Relaxed surfaces of AgIrO3 (Pn-3)

Miller indices refer to the conventional cell with roughly a = 9.4 Å. A slab's termination, or an adsorbate's site, needn't be the most stable one. Unless it was free, the lattice is the bulk crystal's, which may come from another functional.

A (100) slab (12 Ag, 12 Ir and 36 O atoms, net moment 1.7 μB), relaxed in r2SCAN with the first 18 atoms held:
60
Lattice="9.1651 0 0 0 9.2258 0 0 0 23.5316" pbc="T T F"
O 2.291 6.919 11.103
Ag 5.42 0.835 11.251
Ag 8.328 3.778 11.251
Ir 6.874 6.919 11.315
O 4.933 6.925 11.43
O 8.815 6.914 11.43
O 2.288 0.705 11.766
O 2.294 3.908 11.766
Ag 0 0 12.122
Ag 4.583 4.613 12.122
O 6.871 5.318 12.479
O 6.877 8.521 12.479
O 0.35 2.312 12.815
O 4.233 2.301 12.815
Ir 2.291 2.306 12.929
Ag 0.837 5.448 12.994
Ag 3.745 8.391 12.994
O 6.874 2.306 13.141
Ag 2.271 5.583 6.957
O 6.66 9.097 7.507
O 2.287 3.711 7.913
O 2.381 0.764 7.964
O 5.055 6.94 8.336
O 8.637 7.013 8.34
Ir 6.835 7.492 8.368
Ag 5.301 1.253 8.511
O 2.285 6.99 8.549
Ir 2.284 0.796 9.727
Ag 7.97 1.425 9.653
Ag 5.922 3.697 9.749
Ir 2.267 3.778 9.73
O 3.644 2.288 9.814
O 3.803 5.004 9.813
O 6.86 5.763 9.776
Ir 0.787 6.913 9.83
Ir 3.773 6.931 9.837
O 0.977 2.263 9.878
O 0.742 4.988 9.857
O 0.724 8.846 9.87
O 3.842 8.842 9.902
O 6.889 8.383 10.027
O 8.443 4.255 14.322
Ag 3.403 5.862 14.322
Ag 1.187 7.97 14.325
O 5.333 0.34 14.43
O 2.261 0.977 14.422
Ir 5.394 2.282 14.444
Ir 8.351 2.324 14.44
O 2.308 3.637 14.422
O 5.343 4.227 14.372
O 5.59 6.883 14.447
Ir 6.845 8.4 14.36
O 8.358 0.365 14.478
Ir 6.912 5.406 14.543
O 8.173 6.961 14.489
O 6.872 2.319 15.654
Ir 2.29 2.31 15.834
O 0.441 2.329 15.867
O 4.137 2.279 15.871
O 6.892 5.337 16.295

A (100) slab (12 Ag, 12 Ir and 36 O atoms, net moment 2.2 μB), relaxed in r2SCAN with the first 31 atoms held:
60
Lattice="9.1651 0 0 0 9.2258 0 0 0 23.5316" pbc="T T F"
O 6.892 5.337 5.987
O 0.441 2.329 6.415
Ir 2.29 2.31 6.448
O 4.137 2.279 6.411
O 6.872 2.319 6.628
Ir 6.912 5.406 7.739
O 8.358 0.365 7.804
Ir 5.394 2.282 7.838
Ir 8.351 2.324 7.842
O 5.59 6.883 7.835
O 8.173 6.961 7.793
O 5.333 0.34 7.851
O 2.261 0.977 7.859
O 2.308 3.637 7.859
O 5.343 4.227 7.91
Ir 6.845 8.4 7.922
O 8.443 4.255 7.96
Ag 3.403 5.862 7.96
Ag 1.187 7.97 7.956
O 6.874 2.306 9.14
Ag 0.837 5.448 9.288
Ag 3.745 8.391 9.288
Ir 2.291 2.306 9.352
O 0.35 2.312 9.467
O 4.233 2.301 9.467
O 6.871 5.318 9.803
O 6.877 8.521 9.803
Ag 0 0 10.159
Ag 4.583 4.613 10.159
O 2.288 0.705 10.516
O 2.294 3.908 10.516
O 4.907 6.924 10.912
O 8.773 6.884 10.906
Ag 6.009 1.396 11.017
Ag 8.263 3.688 11.044
Ir 6.847 6.903 10.966
O 2.251 6.923 11.226
O 6.838 8.383 12.213
O 0.951 2.281 12.381
O 0.698 8.839 12.4
O 3.809 8.852 12.429
Ir 2.265 0.793 12.541
O 3.61 2.281 12.462
O 0.726 4.985 12.451
O 3.78 5.014 12.517
O 6.832 5.792 12.543
Ir 0.756 6.906 12.489
Ir 3.747 6.952 12.481
Ir 2.249 3.782 12.561
Ag 5.915 3.775 12.624
Ag 8.07 1.456 12.992
Ag 5.255 1.251 13.639
O 2.26 6.993 13.765
Ir 6.823 7.554 13.891
O 5.047 7.01 13.986
O 8.61 7.045 13.968
O 2.255 0.797 14.31
O 2.259 3.688 14.378
O 6.747 0.016 14.653
Ag 2.372 5.558 15.333

A (100) slab with O added as an adsorbate (12 Ag, 12 Ir and 37 O atoms, net moment 1.9 μB), relaxed in r2SCAN with the first 31 atoms held:
61
Lattice="9.1651 0 0 0 9.2258 0 0 0 23.5316" pbc="T T F"
O 6.892 5.337 5.987
O 0.441 2.329 6.415
Ir 2.29 2.31 6.448
O 4.137 2.279 6.411
O 6.872 2.319 6.628
Ir 6.912 5.406 7.739
O 8.358 0.365 7.804
Ir 5.394 2.282 7.838
Ir 8.351 2.324 7.842
O 5.59 6.883 7.835
O 8.173 6.961 7.793
O 5.333 0.34 7.851
O 2.261 0.977 7.859
O 2.308 3.637 7.859
O 5.343 4.227 7.91
Ir 6.845 8.4 7.922
O 8.443 4.255 7.96
Ag 3.403 5.862 7.96
Ag 1.187 7.97 7.956
O 6.874 2.306 9.14
Ag 0.837 5.448 9.288
Ag 3.745 8.391 9.288
Ir 2.291 2.306 9.352
O 0.35 2.312 9.467
O 4.233 2.301 9.467
O 6.871 5.318 9.803
O 6.877 8.521 9.803
Ag 0 0 10.159
Ag 4.583 4.613 10.159
O 2.288 0.705 10.516
O 2.294 3.908 10.516
O 4.939 6.989 10.846
O 8.795 6.913 10.927
Ag 5.796 1.31 11.036
Ag 8.26 3.704 11.004
Ir 6.857 6.886 10.995
O 2.244 6.962 11.197
O 3.888 8.897 12.233
O 3.595 2.337 12.308
O 3.843 5.07 12.269
O 0.751 4.972 12.415
Ir 3.762 7.003 12.419
O 6.896 8.16 12.442
Ir 2.351 0.835 12.55
O 1.068 2.3 12.51
Ir 2.31 3.833 12.527
O 6.821 5.685 12.484
Ir 0.793 6.912 12.51
O 0.757 8.885 12.469
Ag 8.063 1.335 12.654
Ag 6.065 3.497 12.742
O 2.307 6.937 13.681
Ag 5.512 0.901 13.772
O 8.708 6.881 13.922
O 4.931 6.979 13.884
Ir 6.852 7.04 14.097
O 2.611 0.683 14.281
O 2.663 3.985 14.296
Ag 4.6 4.694 14.883
O 6.763 8.561 15.006
O 6.586 5.577 15.135

A (100) slab with O2H added as an adsorbate (12 Ag, 1 H, 12 Ir and 38 O atoms, net moment 0.1 μB), relaxed in r2SCAN with the first 31 atoms held:
63
Lattice="9.1651 0 0 0 9.2258 0 0 0 23.5316" pbc="T T F"
Ag 2.271 5.583 5.707
O 6.66 9.097 6.257
O 2.381 0.764 6.714
O 2.287 3.711 6.663
O 5.055 6.94 7.086
O 8.637 7.013 7.09
Ir 6.835 7.492 7.118
Ag 5.301 1.253 7.261
O 2.285 6.99 7.299
Ag 7.97 1.425 8.403
Ir 2.284 0.796 8.477
Ag 5.922 3.697 8.499
Ir 2.267 3.778 8.48
O 6.86 5.763 8.526
O 0.977 2.263 8.628
O 3.644 2.288 8.564
O 0.742 4.988 8.607
O 3.803 5.004 8.563
Ir 0.787 6.913 8.58
Ir 3.773 6.931 8.587
O 0.724 8.846 8.62
O 3.842 8.842 8.652
O 6.889 8.383 8.777
O 2.291 6.919 9.853
Ag 5.42 0.835 10.001
Ag 8.328 3.778 10.001
Ir 6.874 6.919 10.065
O 4.933 6.925 10.18
O 8.815 6.914 10.18
O 2.288 0.705 10.516
O 2.294 3.908 10.516
Ag 4.641 4.531 10.856
O 6.868 5.412 11.285
O 6.838 8.455 11.273
Ag 0.516 8.746 11.333
O 0.374 2.3 11.641
O 4.228 2.214 11.677
Ir 2.295 2.304 11.688
Ag 0.97 5.466 11.746
Ag 3.416 8.088 11.765
O 6.867 2.162 11.95
O 2.28 0.915 13.056
O 5.391 4.156 13.133
O 8.425 4.2 13.055
Ir 6.839 8.353 13.129
O 8.362 0.311 13.234
Ir 5.414 2.215 13.247
Ir 8.364 2.264 13.194
O 2.334 3.545 13.226
Ag 3.435 5.573 13.221
O 5.327 0.272 13.329
Ir 6.926 5.367 13.334
O 5.581 6.835 13.275
O 8.187 6.929 13.308
Ag 1.177 7.521 13.737
O 6.904 2.303 14.451
Ir 2.308 1.989 14.649
O 0.488 2.239 14.555
O 4.127 2.223 14.63
H 3.587 8.694 14.752
O 6.916 5.288 15.08
O 2.742 8.456 15.186
O 2.341 0.492 15.835
